Relaxed structures: InAs/In0.1875Al0.8125As0.4375Sb0.5625 on In0.75Al0.25As(001)

Each layer is strained to the substrate's lattice, and an alloy is one quasirandom cell.

A superlattice of the two layers (Al20As35In28Sb13), relaxed in r2SCAN:
96
Lattice="8.4584 0 0 0 8.4584 0 0 0 36.7291" pbc="T T T"
In 0.005 0.021 0.711
In 0.031 4.218 0.679
In 4.193 4.152 0.739
In 4.219 0.074 0.809
As 6.357 4.214 2.241
As 2.085 0.02 2.318
As 6.368 0.019 2.3
As 2.095 4.21 2.305
In 2.11 6.341 3.844
In 6.345 6.33 3.818
In 2.091 2.118 3.884
In 6.365 2.132 3.854
As 4.236 2.118 5.4
As 8.449 2.12 5.442
As 4.234 6.341 5.391
As 8.45 6.34 5.397
In 4.23 4.231 6.961
In 8.456 4.241 6.975
In 8.454 8.447 6.971
In 4.231 8.457 6.958
As 2.115 4.231 8.522
As 6.341 4.231 8.523
As 2.116 8.455 8.526
As 6.34 8.454 8.526
In 2.111 2.118 10.084
In 6.346 2.116 10.077
In 2.111 6.338 10.086
In 6.347 6.34 10.08
As 4.234 2.128 11.634
As 8.453 2.118 11.648
As 4.234 6.326 11.628
As 8.453 6.338 11.649
In 8.457 -0.001 13.203
In 4.247 4.232 13.212
In 8.44 4.228 13.22
In 4.232 8.451 13.153
As 2.119 4.235 14.749
As 2.141 8.448 14.72
As 6.318 8.45 14.734
As 6.339 4.233 14.816
In 2.155 2.103 16.268
In 6.307 2.072 16.328
In 2.132 6.351 16.297
In 6.325 6.382 16.35
As 0.031 1.988 17.792
As 4.2 2.11 17.934
As 0.027 6.448 17.859
As 4.201 6.351 17.941
In 0.009 4.189 19.231
Al 0.111 0.023 19.265
Al 4.118 0.003 19.285
Al 4.213 4.23 19.262
Sb 6.347 0.027 20.719
As 2.113 0.023 20.762
Sb 2.181 4.212 20.935
Sb 6.274 4.197 20.911
Al 6.431 6.414 22.32
Al 2.053 6.506 22.272
Al 2.132 1.957 22.351
Al 6.325 2.031 22.429
As 0.015 1.956 23.703
As 0.013 6.51 23.684
As 4.216 2.016 23.795
Sb 4.241 6.393 23.807
In 8.452 4.239 25.054
Al 8.452 0 25.234
Al 4.247 4.091 25.154
Al 4.248 0.087 25.351
As 2.098 8.418 26.603
As 6.372 0.041 26.69
Sb 2.177 4.282 26.728
Sb 6.297 4.187 26.82
Al 2.142 6.502 28.138
Al 6.317 6.507 28.168
Al 6.431 1.946 28.287
In 2.05 1.99 28.274
Sb 0.015 6.488 29.693
As 8.377 1.939 29.778
Sb 4.21 6.442 29.799
Sb 4.31 2.05 29.897
In 8.429 4.136 31.19
Al 4.236 4.268 31.327
Al 0.072 0.087 31.375
Al 4.121 8.451 31.531
As 2.049 0.049 32.909
Sb 6.377 0.02 32.933
Sb 2.141 4.212 32.915
Sb 6.297 4.219 32.962
Al 1.99 6.461 34.332
Al 2.11 2.027 34.444
Al 6.325 2.103 34.55
Al 6.477 6.36 34.475
As 0.016 2.105 35.819
As 4.193 2.079 35.843
Sb 4.197 6.378 35.814
As 0.044 6.364 35.853
